Relaxed structures from a DFT study of the gas-phase ligand exchange Co(CH2CHCH2)(CO)3 + AlH3 → CoH(CO)3 + AlH2(CH2CHCH2)

They can include metastable forms and fragments. Learned potentials proposed many of the starting structures.

A free molecule (3 C, 1 Co, 1 H and 3 O atoms, singlet), relaxed in ωB97X-D3(BJ):
8
pbc="F F F"
Co -0.081 0.085 -0.085
C -0.127 -0.859 -1.6
O -0.208 -1.4 -2.598
C -0.469 1.435 1.018
O -0.766 2.327 1.658
C 0.973 -0.939 0.95
O 1.641 -1.588 1.606
H -0.963 0.94 -0.949

A free molecule (1 Al, 3 C and 7 H atoms, singlet), relaxed in ωB97X-D3(BJ):
11
pbc="F F F"
Al 0.239 -1.316 -0.252
C 0.995 0.492 -0.691
H 0.57 0.801 -1.655
H 2.052 0.749 -0.58
C 0.153 0.77 0.479
H 0.672 0.903 1.438
C -1.196 0.559 0.531
H -1.737 0.621 1.478
H -1.792 0.462 -0.383
H 0.859 -2.17 0.928
H -0.815 -1.871 -1.292

The products' complex (1 Al, 6 C, 1 Co, 8 H and 3 O atoms, singlet), relaxed in ωB97X-D3(BJ):
19
pbc="F F F"
Co -1.033 -0.529 -1.235
C 1.078 2.158 1.408
H 0.432 3.018 1.61
H 1.989 2.343 0.827
C 0.772 0.935 1.855
H -0.157 0.816 2.431
C 1.541 -0.321 1.595
H 1.592 -0.954 2.499
H 2.584 -0.097 1.306
C -2.783 -0.917 -1.187
O -3.886 -1.183 -1.123
C -1.229 1.276 -1.131
O -1.334 2.408 -1.113
C -0.699 -1.417 -2.768
O -0.453 -1.955 -3.741
Al 0.733 -1.365 0.142
H 1.392 -2.734 -0.314
H -1.007 -1.274 0.18
H 0.469 -0.208 -1.243

The reactants' complex (1 Al, 6 C, 1 Co, 8 H and 3 O atoms, singlet), relaxed in ωB97X-D3(BJ):
19
pbc="F F F"
Co 0.229 0.154 0.61
C -0.453 1.702 -0.585
H -0.82 2.483 0.086
H 0.175 2.05 -1.41
C -1.196 0.514 -0.765
H -1.123 -0.05 -1.699
C -1.818 -0.052 0.37
H -2.239 -1.057 0.282
H -2.291 0.593 1.115
C 0.344 -1.516 1.258
O 0.359 -2.535 1.762
C 0.112 1.105 2.189
O 0.05 1.687 3.162
C 1.924 0.518 0.148
O 2.987 0.848 -0.085
Al 0.897 -1.492 -1.454
H 2.209 -2.211 -0.898
H -0.446 -2.359 -1.5
H 1.1 -0.381 -2.587

An intermediate (1 Al, 6 C, 1 Co, 8 H and 3 O atoms, singlet), relaxed in ωB97X-D3(BJ):
19
pbc="F F F"
Co 0.316 -0.693 1.025
C -0.847 1.029 -1.98
H -0.721 2.008 -2.452
H -1.84 0.569 -2.028
C 0.246 0.285 -1.621
H 1.226 0.776 -1.702
C 0.233 -1.047 -1.021
H 1.115 -1.635 -1.308
H -0.692 -1.595 -1.245
C -0.08 -2.454 1.215
O -0.283 -3.574 1.275
C 0.264 -0.278 2.773
O 0.208 0.002 3.874
C 1.992 -0.108 0.805
O 3.07 0.225 0.626
Al -0.912 1.624 0.177
H 0.274 2.633 0.476
H -1.152 0.094 0.935
H -2.416 2.138 0.176

An intermediate (1 Al, 6 C, 1 Co, 8 H and 3 O atoms, singlet), relaxed in ωB97X-V:
19
pbc="F F F"
Co 0.274 -0.655 1.006
C -0.878 1.071 -2.012
H -0.766 2.068 -2.449
H -1.878 0.621 -2.025
C 0.215 0.343 -1.641
H 1.195 0.837 -1.728
C 0.208 -0.991 -1.02
H 1.089 -1.578 -1.318
H -0.711 -1.547 -1.257
C -0.014 -2.451 1.243
O -0.198 -3.571 1.333
C 0.15 -0.122 2.712
O 0.046 0.225 3.792
C 2.001 -0.201 0.814
O 3.091 0.092 0.642
Al -0.741 1.497 0.248
H 0.368 2.619 0.454
H -1.179 -0.189 0.871
H -2.271 1.933 0.335
